Relaxed surfaces of Sr2Ta2O7 (Cmc21)

Miller indices refer to the conventional cell with roughly a = 3.9 Å, b = 27.1 Å, c = 5.7 Å. A slab's termination, or an adsorbate's site, needn't be the most stable one. Unless it was free, the lattice is the bulk crystal's, which may come from another functional.

A (010) slab (14 O, 4 Sr and 4 Ta atoms), relaxed in r2SCAN+rVV10:
22
Lattice="3.9563 0 0 0 5.6787 0 0 0 26.8329" pbc="T T F"
O 1.978 5.422 7.722
O 1.978 2.578 8.098
Sr 0 1.117 8.308
Ta 1.978 4.141 9.026
O 0 4.292 9.38
O 1.978 0.268 10.487
O 1.978 3.141 10.928
Ta 1.978 1.485 11.915
Sr 0 4.355 11.971
O 0 1.524 12.127
O 1.978 5.625 13.232
O 1.978 2.785 13.601
O 0 4.363 14.706
Sr 0 1.515 14.862
Ta 1.978 4.324 14.917
O 1.978 0.301 15.905
O 1.978 3.108 16.346
O 0 1.453 17.452
Ta 1.978 1.301 17.807
Sr 0 3.956 18.525
O 1.978 5.417 18.735
O 1.978 2.582 19.11

A (110) slab (42 O, 12 Sr and 12 Ta atoms), relaxed in r2SCAN+rVV10:
66
Lattice="5.6787 0 0 0 13.6608 0 0 0 27.1091" pbc="T T F"
O 4.223 0.547 7.382
O 0.008 3.3 7.642
O 2.549 3.032 8.03
Ta 4.215 2.217 8.055
O 2.465 6.006 8.212
Ta 1.243 4.691 8.52
O 5.534 5.882 8.694
Sr 0.976 8.087 8.782
O 4.607 9.927 8.99
Sr 4.406 12.456 9.196
O 1.345 12.778 9.434
O 4.386 1.76 9.862
Sr 1.455 1.615 10.059
O 1.541 4.222 10.305
Sr 3.897 5.996 10.473
O 2.686 8.275 10.509
Ta 4.181 9.406 10.728
O 5.406 7.975 10.797
O 3.072 11.159 11.049
Ta 1.431 12.184 11.201
O 0.136 10.821 11.277
O 5.58 13.55 11.54
O 2.799 0.161 11.576
Ta 4.28 1.453 11.974
O 0.227 2.51 12.024
O 2.961 2.799 12.192
O 5.496 5.356 12.309
Ta 1.295 4.277 12.412
O 2.548 5.669 12.528
Sr 1.292 7.833 12.685
O 4.053 9.307 12.859
Sr 4.318 11.923 13.202
O 1.535 12.177 13.313
O 4.374 0.911 13.797
Sr 1.479 1.165 13.907
O 1.214 3.781 14.25
Sr 4.131 5.255 14.424
O 5.388 7.419 14.581
Ta 4.134 8.811 14.697
O 2.657 7.732 14.8
O 0.122 10.289 14.917
O 3.067 10.577 15.085
Ta 1.441 11.635 15.135
O 5.638 12.927 15.533
O 2.741 13.199 15.569
O 2.975 2.267 15.832
Ta 4.271 0.904 15.908
O 0.232 1.929 16.06
O 2.566 5.113 16.312
Ta 1.342 3.682 16.381
O 5.525 4.813 16.6
Sr 1.057 7.092 16.636
O 4.38 8.866 16.804
Sr 4.295 11.473 17.05
O 1.547 11.328 17.247
O 4.185 0.31 17.675
Sr 1.566 0.631 17.913
O 1.767 3.161 18.12
Sr 3.815 5.001 18.328
O 2.694 7.206 18.415
Ta 4.082 8.397 18.589
O 5.304 7.081 18.897
O 5.388 10.056 19.079
Ta 1.376 10.87 19.054
O 2.847 9.788 19.467
O 1.383 12.54 19.728

A (041) slab (84 O, 24 Sr and 24 Ta atoms), relaxed in r2SCAN+rVV10 with the first 50 atoms held:
132
Lattice="7.9127 0 0 -1.9782 17.6549 0 0 0 28.4431" pbc="T T F"
Sr 0 2.879 11.89
Sr 3.956 2.879 11.89
O 1.978 4.74 12.048
O 5.935 4.74 12.048
Sr 0 6.916 12.206
Sr 3.956 6.916 12.206
Sr 1.978 15.3 12.303
Sr 5.935 15.3 12.303
O 1.978 8.94 12.452
O 5.935 8.94 12.452
O 1.978 12.668 12.765
O 5.935 12.668 12.765
O 0 16.44 13.305
O 3.956 16.44 13.305
O 0 0.866 13.551
O 3.956 0.866 13.551
Ta 1.978 0.594 13.673
Ta 5.935 0.594 13.673
O 1.978 2.772 13.926
O 5.935 2.772 13.926
O 0 4.838 13.966
O 3.956 4.838 13.966
Ta 1.978 4.642 14.078
Ta 5.935 4.642 14.078
O 1.978 6.751 14.067
O 5.935 6.751 14.067
Ta 1.978 8.768 14.32
Ta 5.935 8.768 14.32
O 0 8.624 14.494
O 3.956 8.624 14.494
Ta 1.978 12.719 14.61
Ta 5.935 12.719 14.61
O 1.978 14.58 14.705
O 5.935 14.58 14.705
O 1.978 10.617 14.86
O 5.935 10.617 14.86
O 0 12.553 14.857
O 3.956 12.553 14.857
O 1.978 0.367 15.522
O 5.935 0.367 15.522
Sr 0 15.531 15.817
Sr 3.956 15.531 15.817
O 1.978 4.855 15.992
O 5.935 4.855 15.992
Sr 0 6.532 16.237
Sr 3.956 6.532 16.237
O 1.978 8.393 16.395
O 5.935 8.393 16.395
Sr 0 10.569 16.554
Sr 3.956 10.569 16.554
O 1.972 1.708 7.821
Sr 0.124 3.362 8.076
Sr 3.825 3.353 8.083
O 5.938 4.962 8.094
O 1.975 4.966 8.151
Sr 1.973 11.816 8.247
O 0.052 13.217 8.237
O 1.976 9.374 8.333
O 5.938 9.487 8.321
Sr 5.938 11.965 8.314
O 3.903 13.204 8.251
O 5.93 14.764 9.206
O 1.983 14.91 9.268
O -0.057 16.744 9.335
Ta 0.008 14.765 9.354
Ta 3.949 14.751 9.358
O 4.014 16.76 9.364
O 4.016 1.14 9.527
Ta 1.974 0.987 9.566
O -0.06 1.221 9.551
O 5.903 2.939 9.648
Ta 5.935 0.954 9.841
Ta 5.934 5.174 9.914
O 2.014 3.092 10.005
Ta 1.98 5.123 10.005
O -0.018 4.927 10.15
Ta 1.978 9.081 10.102
Ta 5.936 9.129 10.078
O 3.977 4.968 10.152
O 5.948 7.019 10.326
O 1.969 7.009 10.427
O -0.007 8.989 10.483
O 3.965 8.976 10.48
O 1.983 10.97 10.466
O 5.931 11.001 10.487
O -0.002 14.228 11.088
O 3.958 14.227 11.094
O 1.979 1.064 11.574
O 5.93 1.103 11.654
Sr 0.002 11.383 11.938
Sr 3.955 11.37 11.948
Sr -0.004 1.638 16.429
Sr 3.96 1.75 16.361
O 1.98 12.779 16.726
O 5.935 12.57 16.789
O 1.974 16.471 17.108
O 5.938 16.58 17.075
O 1.987 2.386 17.678
O 5.925 2.406 17.706
O 0.007 4.401 17.86
O 3.949 4.41 17.85
Ta 1.977 4.255 18.221
Ta 5.936 4.296 18.207
O 5.944 6.373 18.222
O 1.968 6.373 18.32
O 0.014 8.494 18.294
O 3.942 8.461 18.292
O 5.912 10.352 18.265
Ta 5.934 8.263 18.439
O 2.008 10.515 18.415
Ta 1.978 8.237 18.5
Ta 1.979 12.513 18.517
O 0.065 12.195 18.8
O 3.896 12.265 18.82
Ta 5.942 12.431 18.796
Ta 1.985 16.181 18.909
Ta 5.929 16.22 18.865
O 3.959 16.107 18.977
O 0.001 16.258 19.027
O 5.996 14.299 19.167
O 1.926 14.25 19.322
O 7.865 0.201 19.849
O 4.009 0.161 19.88
Sr 1.989 1.377 19.896
Sr 5.928 1.515 19.971
O 1.983 3.784 19.956
O 5.931 3.891 19.958
O 5.933 8.565 20.283
O 1.978 8.694 20.302
Sr -0.125 10.096 20.326
Sr 4.08 10.108 20.306
O 5.938 11.701 20.536

A (172) slab (84 O, 24 Sr and 24 Ta atoms), relaxed in r2SCAN+rVV10 with the first 57 atoms held:
132
Lattice="9.7395 0 0 1.5103 15.7445 0 0 0 28.1315" pbc="T T F"
O 0.812 2.258 11.749
Sr 5.675 2.404 11.825
O 6.378 7.113 11.828
Ta 7.173 11.452 11.757
O 1.436 7.35 11.852
Sr 3.896 7.343 11.889
O 7.913 9.753 11.943
O 6.495 13.456 11.855
Sr 10.373 9.723 11.967
O 3.116 9.886 12.141
Ta 7.221 5.526 12.247
Sr 8.841 14.486 12.325
O 3.978 14.623 12.417
O 3.33 3.307 12.51
O 8.151 3.569 12.588
Ta 8.921 1.874 12.825
O 11.217 15.665 12.933
O 5.613 11.072 12.951
O 4.837 0.127 13.056
O 5.662 4.654 13.148
Ta 2.347 13.858 13.265
O 8.103 12.079 13.641
O 7.337 1.075 13.729
Ta 3.958 10.269 13.737
Sr 2.461 1.221 13.806
O 3.164 5.93 13.808
O 7.961 6.167 13.832
O 3.281 12.273 13.835
Sr 0.682 6.16 13.869
Sr 7.159 8.541 13.948
O 4.699 8.57 13.924
O 9.641 8.703 14.121
Ta 4.007 4.343 14.228
Sr 5.627 13.304 14.305
O 10.503 13.44 14.397
O 9.855 2.124 14.49
O 4.937 2.386 14.569
Ta 5.706 0.691 14.805
O 2.399 9.889 14.931
O 8.002 14.482 14.913
O 3.133 14.689 15.037
O 2.447 3.471 15.128
Ta 8.872 12.675 15.246
O 4.889 10.896 15.622
Ta 10.484 9.086 15.718
O 5.633 15.637 15.71
Sr 8.986 0.038 15.786
O 9.689 4.747 15.789
O 4.747 4.984 15.813
Sr 7.207 4.977 15.85
O 9.807 11.09 15.816
O 1.485 7.387 15.904
Sr 3.945 7.358 15.928
O 6.427 7.52 16.102
Ta 0.793 3.16 16.208
Sr 2.412 12.121 16.286
O 7.289 12.257 16.378
O 3.035 8.347 7.107
O 6.153 0.233 7.828
O 4.992 5.758 7.825
Sr 1.035 9.553 7.942
O 6.816 3.227 8.126
O 9.55 11.583 8.073
Ta 3.893 7.301 8.301
Sr 3.945 0.766 8.49
O 8.882 0.927 8.573
Ta 5.593 4.264 8.898
O 2.124 13.181 8.995
Ta 7.304 0.224 9.233
O 1.766 2.056 9.187
O 9.68 7.766 9.309
O 4.903 8.302 9.412
Sr 9.076 3.059 9.515
O 2.609 6.728 9.494
Ta 10.28 12.361 9.549
O 4.223 3.212 9.6
O 4.712 14.545 9.747
O 9.463 14.3 9.756
O 1.508 10.714 9.939
Sr 7.178 8.674 9.992
Sr 2.282 15.363 10.086
O 6.213 10.998 10.243
O 1.392 4.587 10.304
O 5.611 0.215 10.445
O 6.504 4.677 10.437
Ta 0.773 6.465 10.388
Sr 3.748 11.874 10.447
Ta 2.363 2.852 10.78
O 7.949 1.33 11.006
O 8.895 12.057 11.023
O 3.247 1.148 11.116
O 8.884 5.847 11.167
Ta 5.586 15.056 11.336
O 1.678 13.179 11.646
O 6.607 1.055 16.406
O 1.738 1.223 16.499
O 4.721 13.273 16.739
Ta 3.974 15.241 16.809
O 8.934 8.763 16.928
O 8.902 2.453 16.978
O 9.766 13.453 17.041
Ta 5.674 11.661 17.289
Sr 4.13 2.76 17.449
Ta 7.251 8.125 17.613
O 1.847 9.473 17.555
O 1.709 3.797 17.698
O 2.45 14.32 17.661
O 6.44 3.801 17.791
Sr 0.775 6.015 17.809
O 6.668 9.969 17.908
Sr 7.288 14.909 18.05
O 3.113 6.589 18.287
Ta 7.41 2.2 18.368
O 8.115 6.607 18.367
O 4.899 15.508 18.411
O 8.357 0.326 18.484
O 3.836 11.294 18.453
Sr 8.689 11.521 18.504
O 5.78 1.448 18.893
O 5.713 7.669 18.875
O 6.229 12.558 18.851
Ta 10.474 14.36 18.882
Ta 2.509 10.149 19.106
O 8.918 13.617 19.539
Ta 4.108 7.2 19.67
O 1.151 11.159 19.683
Sr 4.082 13.667 19.673
O 8.037 3.077 19.833
Sr 6.817 5.062 19.804
O 3.138 8.768 20.31
O 1.89 14.233 20.284
O 4.598 5.84 20.737

A (041) slab (42 O, 12 Sr and 12 Ta atoms), relaxed in r2SCAN+rVV10 with the first 24 atoms held:
66
Lattice="3.9563 0 0 -1.9782 17.6549 0 0 0 28.268" pbc="T T F"
Sr 0 11.878 11.873
O 1.978 1.202 12.048
Sr 0 2.879 12.293
O 1.978 4.74 12.451
Sr 0 6.916 12.609
Sr 1.978 15.3 12.706
O 1.978 8.94 12.855
O 1.978 12.668 13.168
O 0 16.44 13.708
O 0 0.866 13.954
Ta 1.978 0.594 14.076
O 1.978 2.772 14.329
O 0 4.838 14.369
Ta 1.978 4.642 14.481
O 1.978 6.751 14.47
Ta 1.978 8.768 14.723
O 0 8.624 14.897
Ta 1.978 12.719 15.013
O 1.978 14.58 15.108
O 1.978 10.617 15.263
O 0 12.553 15.26
O 1.978 0.367 15.925
Sr 0 15.531 16.22
O 1.978 4.855 16.395
O 0 15.409 7.822
Sr 1.978 16.806 8.091
O 1.978 1.331 8.174
Sr 0 3.2 8.436
O 1.978 4.925 8.458
Sr 1.978 11.641 8.546
O 1.978 9.254 8.709
O 0 12.742 9.169
Ta 0 14.607 9.593
O 1.978 14.802 9.635
O 0 16.783 10.042
Ta 1.978 0.999 10.103
O 0 1.194 10.069
O 1.978 3.099 10.313
Ta 1.978 5.108 10.281
O 0 4.98 10.528
Ta 1.978 9.022 10.492
O 1.978 10.914 10.799
O 1.978 6.977 10.853
O 0 8.899 10.88
O 0 14.333 11.523
Sr 0 1.937 16.507
Sr 0 6.352 16.626
O 1.978 8.387 16.874
Sr 0 10.596 16.934
O 1.978 12.499 17.262
O 1.978 16.094 17.678
O 1.978 2.422 17.992
O 0 4.416 18.286
Ta 1.978 4.227 18.64
Ta 1.978 8.272 18.707
O 1.978 6.384 18.764
O 0 8.329 18.869
O 1.978 10.241 19.016
Ta 1.978 12.272 19.072
O 0 12.069 19.195
Ta 1.978 15.912 19.474
O 0 15.884 19.669
O 1.978 13.95 19.916
O 0 0 20.249
Sr 1.978 1.263 20.159
O 1.978 3.693 20.35

A (041) slab (70 O, 20 Sr and 20 Ta atoms), relaxed in r2SCAN+rVV10 with the first 24 atoms held:
110
Lattice="3.9563 0 0 -1.9782 17.6549 0 0 0 36.9635" pbc="T T F"
Sr 0 15.531 16.22
O 1.978 4.855 16.395
Sr 0 6.532 16.64
O 1.978 8.393 16.798
Sr 0 10.569 16.957
Sr 0 1.298 17.054
O 1.978 12.593 17.203
O 1.978 16.322 17.516
O 1.978 2.439 18.055
O 0 4.519 18.302
Ta 1.978 4.247 18.424
O 1.978 6.425 18.677
O 0 8.491 18.717
Ta 1.978 8.295 18.829
O 1.978 10.404 18.817
Ta 1.978 12.421 19.071
O 0 12.277 19.245
Ta 1.978 16.373 19.361
O 0 0.578 19.456
O 1.978 14.27 19.611
O 0 16.206 19.608
O 1.978 4.02 20.273
Sr 1.978 1.529 20.568
O 1.978 8.509 20.743
O 0 15.53 7.815
Sr 1.978 16.862 8.154
O 1.978 1.293 8.334
Sr 1.978 11.578 8.412
Sr 0 3.122 8.536
O 1.978 4.786 8.502
O 1.978 9.2 8.628
O 0 12.752 8.864
Ta 0 14.542 9.482
O 1.978 14.779 9.57
O 0 1.147 10.228
O 0 16.732 10.173
Ta 1.978 0.938 10.263
Ta 1.978 5.065 10.316
Ta 1.978 9.013 10.415
O 1.978 3.063 10.483
O 0 4.952 10.554
O 1.978 10.913 10.674
O 1.978 6.97 10.751
O 0 8.917 10.808
O 0 14.172 11.387
Sr 0 11.721 11.876
O 1.978 1.149 12.22
Sr 0 2.845 12.364
O 1.978 4.899 12.505
Sr 0 6.932 12.483
Sr 1.978 15.2 12.491
O 1.978 8.965 12.813
O 1.978 12.613 13.135
O 0 16.394 13.741
Ta 1.978 0.539 14.133
O 0 0.865 14.139
O 1.978 2.807 14.353
Ta 1.978 4.669 14.446
O 0 4.896 14.415
O 1.978 6.817 14.535
Ta 1.978 8.785 14.648
O 0 8.708 14.906
Ta 1.978 12.698 14.96
O 1.978 14.553 15.105
O 1.978 10.635 15.322
O 0 12.546 15.27
O 1.978 0.323 16.026
Sr 0 10.17 20.853
O 1.978 12.061 21.204
Sr 0 14.169 21.235
Sr 0 4.923 21.344
O 1.978 16.276 21.596
O 0 2.296 21.938
O 1.978 6.07 22.45
O 0 8.214 22.64
Ta 1.978 7.888 22.718
O 1.978 10.073 23.131
O 0 12.141 23.143
Ta 1.978 11.949 23.2
O 1.978 14.075 23.23
Ta 1.978 16.053 23.403
O 0 15.935 23.706
Ta 0 2.354 23.761
O 0 4.199 23.919
O 1.978 2.154 24.048
O 0 0.22 24.086
O 1.978 7.787 24.593
Sr 1.978 5.34 24.963
O 1.978 12.092 25.121
Sr 0 9.346 25.18
Sr 0 13.634 25.405
O 1.978 15.625 25.599
Sr 1.978 0.201 25.695
O 0 2.128 26.021
O 0 5.879 26.386
O 1.978 9.705 26.736
O 0 11.686 27.03
Ta 1.978 11.5 27.399
Ta 1.978 15.545 27.427
O 1.978 13.646 27.493
O 0 15.591 27.595
O 1.978 17.512 27.719
Ta 0 1.905 27.819
O 1.978 1.692 27.985
Ta 0 5.578 28.176
O 1.978 5.549 28.313
O 0 3.621 28.598
Sr 1.978 8.527 28.89
O 0 7.257 29.064
O 1.978 10.958 29.105

A (131) slab (56 O, 16 Sr and 16 Ta atoms), relaxed in r2SCAN+rVV10 with the first 36 atoms held:
88
Lattice="6.921 0 0 3.3924 14.3671 0 0 0 27.3061" pbc="T T F"
Ta 7.9 7.121 11.419
O 8.01 13.878 11.372
O 5.638 12.474 11.672
O 2.288 5.396 11.767
Sr 4.352 8.436 11.828
O 3.254 10.871 11.892
Sr 6.855 3.825 12.021
Ta 3.371 3.885 12.024
O 4.476 2.098 12.2
Ta 5.701 0.51 12.534
Sr 7.813 10.397 12.534
Sr 2.264 0.558 12.569
O 2.021 8.157 12.564
O 6.836 6.285 12.893
O 3.487 13.561 13.033
Ta 4.44 11.671 13.058
O 4.686 4.58 13.248
O 5.482 10.142 13.279
O 2.273 3.118 13.498
O 6.806 1.775 13.808
O 4.453 7.38 14.085
O 4.603 0.161 14.158
O 5.748 12.777 14.426
Ta 5.638 6.02 14.473
O 3.376 11.374 14.726
O 6.947 4.296 14.821
Sr 2.091 7.336 14.882
O 7.913 9.771 14.946
Sr 4.594 2.725 15.075
Ta 1.109 2.785 15.079
O 2.215 0.998 15.254
O 6.68 7.057 15.618
Sr 5.551 9.296 15.589
Sr 3.395 13.825 15.623
Ta 6.831 13.777 15.588
O 4.575 5.185 15.947
O 8.91 8.568 7.585
O 4.633 3.838 7.896
O 2.152 2.312 8.116
O 4.571 6.482 8.269
O 6.787 0.502 8.577
Ta 3.376 7.967 8.594
O 7.859 13.387 8.59
Sr 4.453 1.4 8.688
Sr 6.787 9.648 8.759
Sr 2.276 4.564 8.886
O 5.437 11.865 8.864
Ta 5.607 4.859 9.042
O 4.402 9.304 9.254
Ta 1.071 1.564 9.421
O 6.858 3.399 9.363
Sr 3.093 12.467 9.578
O 7.132 5.985 9.833
Ta 6.687 12.753 9.872
O 2.356 0.244 9.99
O 2.543 7.374 10.133
O 7.82 11.229 10.211
O 4.602 4.597 10.568
O 2.273 2.914 10.765
O 6.76 8.52 11.005
O 6.973 1.289 11.264
Ta 9.125 10.592 16.014
O 8.035 12.339 16.172
O 2.42 3.533 16.269
O 3.22 9.08 16.4
O 6.934 2.021 16.626
O 4.825 0.43 16.815
O 2.127 6.464 17.167
O 5.691 13.547 17.407
O 3.554 11.63 17.492
Ta 3.286 5.025 17.587
Sr 6.743 5.399 17.666
O 8.11 10.307 17.832
O 4.655 3.382 17.89
Ta 5.534 1.795 18.226
O 5.537 8.911 18.217
Sr 2.122 1.989 18.427
O 4.464 6.066 18.605
Sr 3.174 8.083 18.638
Ta 4.761 12.439 18.597
Sr 8.211 13.022 18.692
O 2.026 4.329 18.768
Ta 6.9 9.724 19.087
O 4.268 0.875 19.281
O 6.903 1.993 19.377
O 6.137 11.484 19.623
O 3.635 13.415 19.561
O 7.919 8.627 20.075

A (201) slab (84 O, 24 Sr and 24 Ta atoms), relaxed in r2SCAN+rVV10 with the first 49 atoms held:
132
Lattice="12.0269 0 0 -6.0134 13.5168 0 0 0 26.6179" pbc="T T F"
O 4.064 5.488 11.436
O -1.832 7.813 11.395
O -1.977 13.396 11.446
O 3.796 2.57 11.529
O -2.139 10.681 11.502
Sr 8.614 1.444 11.946
O 8.635 4.054 11.938
Ta 2.699 4.34 11.912
Sr 2.8 7.8 11.877
Ta -3.386 12.015 11.936
O 2.59 12.237 11.95
O 1.5 5.704 12.329
O 1.355 0.12 12.38
O 1.193 2.835 12.436
O 7.396 8.029 12.37
O 7.128 10.947 12.464
Sr 6.132 5.716 12.811
Ta 6.031 9.177 12.846
O 5.922 1.279 12.884
Ta -0.054 1.502 12.87
O -0.059 9.463 12.873
Sr -0.081 12.073 12.88
O -1.299 5.488 13.304
O 4.832 7.813 13.263
O 4.687 13.396 13.314
O 10.46 2.57 13.398
O 4.525 10.681 13.37
Sr -2.563 7.8 13.745
Sr 3.251 1.444 13.814
O 3.273 4.054 13.807
Ta 9.363 4.34 13.78
Ta 3.279 12.015 13.804
O -2.773 12.237 13.818
O 8.019 0.12 14.248
O 8.164 5.704 14.197
O 2.033 8.029 14.238
O 7.857 2.835 14.304
O 1.765 10.947 14.332
Ta 6.611 1.502 14.739
Sr 0.769 5.716 14.679
Ta 0.669 9.177 14.714
O 6.605 9.463 14.741
Sr 6.583 12.073 14.748
O 0.559 1.279 14.752
O -0.531 7.813 15.131
O 5.365 5.488 15.172
O -0.838 10.681 15.238
O -0.675 13.396 15.182
O 5.097 2.57 15.266
O 1.895 2.877 7.44
O -3.521 12.2 7.375
O 2.778 5.709 7.734
Sr 1.257 7.751 8.183
O 5.785 10.795 8.238
Sr 7.032 1.586 8.323
Ta 1.514 4.464 8.258
O 0.095 5.703 8.312
Ta -5.027 12.211 8.333
O 1.019 12.432 8.25
O 0.016 0.326 8.408
O 6.924 4.094 8.372
O 6.08 8.099 8.711
Sr 4.941 5.794 8.953
Sr -1.35 11.952 8.997
O 4.709 1.182 9.158
O -0.165 3.003 9.17
Ta 4.777 9.299 9.226
O -1.325 9.443 9.154
Ta 10.699 1.61 9.307
O 3.443 8.029 9.266
O 9.102 2.604 9.379
O 9.285 5.558 9.513
O 3.314 10.78 9.5
O 3.384 13.506 9.538
Sr 2.26 1.647 9.566
Ta 1.91 12.108 9.832
Ta 7.914 4.398 9.932
Sr 8.275 7.741 9.929
O 2.117 4.102 10.035
O -4.283 12.203 10.049
O 6.811 5.796 10.516
O 0.743 7.952 10.474
O 6.795 0.133 10.62
O 6.613 2.783 10.647
O 0.523 10.935 10.56
Sr -0.658 5.654 10.778
Ta -0.632 9.168 10.873
Ta 5.289 1.474 10.951
O 5.255 9.527 11.021
O 11.121 1.223 11.089
Sr 5.053 12.111 11.111
Sr 10.109 1.428 15.543
Sr 4.179 7.722 15.633
O 9.995 4.057 15.706
Ta 4.02 4.313 15.658
Ta -2.119 12.027 15.705
O 3.823 12.169 15.812
O 2.538 0.082 16.023
O 2.78 5.703 16.032
O -3.357 7.938 16.076
O -3.665 10.972 16.127
O 2.419 2.861 16.185
Sr 7.395 5.811 16.543
Sr 1.001 12.084 16.515
O 1.344 9.548 16.604
O 7.393 1.302 16.669
Ta 7.385 9.142 16.692
Ta 1.302 1.505 16.784
O 6.147 7.813 17.083
O -0.304 2.554 17.223
O 5.88 13.314 17.262
O 5.804 10.68 17.363
O 4.405 4.029 17.519
Ta -1.441 4.283 17.466
O 0.104 5.307 17.514
Ta 4.523 11.998 17.525
O -1.521 12.341 17.503
Sr 4.538 1.52 17.673
Sr -1.55 8.004 17.671
O 9.485 5.702 17.94
O 3.009 7.662 18.162
Sr 2.423 5.296 18.279
Ta 2.06 9.203 18.296
O -3.694 9.503 18.278
Sr -3.885 12.016 18.341
O 3.256 13.463 18.334
O 2.149 1.151 18.406
Ta 8.176 1.477 18.372
O 9.258 3.002 18.422
O 3.142 10.816 18.426
O 0.546 8.901 19.221
O 6.694 1.429 19.371

A (172) slab (84 O, 24 Sr and 24 Ta atoms), relaxed in r2SCAN+rVV10 with the first 55 atoms held:
132
Lattice="9.7395 0 0 1.5103 15.7445 0 0 0 28.7162" pbc="T T F"
O 6.399 3.432 12.246
Ta 2.254 1.622 12.342
O 7.143 8.173 12.334
O 1.577 3.626 12.439
Sr 2.267 8.319 12.41
O 2.971 13.028 12.413
O 7.768 13.265 12.437
Sr 10.228 13.257 12.474
O 4.505 15.667 12.528
Sr 6.965 15.638 12.552
O 7.937 0.056 12.726
Ta 3.813 11.44 12.832
Sr 3.923 4.657 12.91
O 8.799 4.793 13.002
O 9.661 9.221 13.095
O 4.743 9.484 13.173
Ta 5.513 7.789 13.41
O 0.695 1.242 13.536
O 6.298 5.835 13.518
O 1.429 6.042 13.641
O 2.254 10.569 13.733
Ta 7.168 4.028 13.85
O 3.185 2.249 14.226
Ta 8.78 0.439 14.322
O 3.929 6.99 14.314
O 8.103 2.443 14.42
Sr 8.792 7.136 14.39
O 9.496 11.845 14.393
O 4.554 12.082 14.417
Sr 7.014 12.075 14.454
Sr 3.751 14.455 14.532
O 11.031 14.484 14.509
O 6.233 14.618 14.706
Ta 10.338 10.257 14.813
Sr 0.708 3.474 14.89
O 5.585 3.61 14.982
O 6.447 8.038 15.075
O 1.529 8.301 15.154
Ta 2.299 6.606 15.39
O 7.22 0.059 15.516
O 3.084 4.652 15.498
O 7.954 4.859 15.622
O 8.779 9.386 15.713
Ta 3.954 2.845 15.83
O 9.71 1.067 16.206
O 0.715 5.807 16.294
Ta 7.076 15.001 16.302
O 4.888 1.26 16.4
Sr 5.578 5.953 16.371
O 6.282 10.662 16.374
O 1.339 10.899 16.397
Sr 3.8 10.892 16.434
O 7.816 13.301 16.489
Sr 10.276 13.272 16.513
O 3.019 13.435 16.686
O 9.445 14.225 7.809
O 1.24 9.095 8.054
O 2.831 5.938 8.295
Sr 7.441 15.526 8.597
O 4.658 1.828 8.689
O 1.85 11.798 8.705
Sr 0.657 6.827 8.752
Ta 10.302 13.19 9.026
O 5.453 7.058 9.206
Ta 1.999 9.931 9.448
O 6.962 3.416 9.587
Ta 3.844 6.3 9.735
O 8.304 7.939 9.766
O 3.025 8.311 9.862
O 6.271 13.708 9.916
Ta 5.342 2.669 10.145
O 8.958 12.576 10.153
O 1.393 14.303 10.199
O 9.517 4.719 10.287
O 4.607 4.606 10.351
Sr 5.389 9.147 10.431
O 6.323 1.002 10.599
Sr 7.048 5.698 10.584
Sr 3.74 14.492 10.573
O 10.364 9.764 10.671
O 1.297 1.177 10.844
Sr 8.597 2.158 10.876
O 7.565 10.47 10.864
O 3.334 10.616 11.018
Ta 7.108 12.383 10.963
O 2.271 5.997 11.061
Ta 8.697 8.837 11.32
O 3.953 2.272 11.652
O 9.663 7.098 11.734
Ta 0.674 5.27 11.807
O 4.657 7.121 11.788
O 5.551 11.859 11.923
Sr 7.137 2.479 16.702
Ta 7.1 9.035 16.801
O 3.196 6.974 17.036
O 2.387 2.413 17.115
O 8.08 7.136 17.167
Ta 8.794 5.451 17.384
O 9.673 3.377 17.592
O 4.924 3.545 17.603
O 5.507 8.306 17.64
O 5.539 14.708 17.601
Ta 0.734 1.677 17.723
Sr 10.434 8.85 17.911
Ta 3.805 14.06 18.212
O 8.247 15.588 18.17
O 7.244 4.504 18.307
O 8.019 9.703 18.298
O 3.061 9.756 18.423
Sr 7.058 11.886 18.358
Sr 2.301 5.206 18.511
O 1.845 0.248 18.601
Sr 4.113 1.432 18.835
Ta 3.933 8.099 18.933
O 9.677 5.6 19.04
O 9.343 12.452 18.973
O 4.749 6.12 19.07
O 4.582 12.59 19.056
O 9.082 1.414 19.251
O 2.076 13.811 19.256
Ta 5.376 4.438 19.44
O 2.27 7.409 19.452
Ta 7.53 0.43 19.696
O 3.79 3.574 19.946
O 6.327 1.646 20.23
Ta 10.391 13.172 20.248
Sr 8.56 3.97 20.299
O 4.589 8.878 20.453
Sr 3.437 10.882 20.476
O 6.442 4.471 20.926
O 9.406 14.735 20.915
O 1.34 11.908 21.33
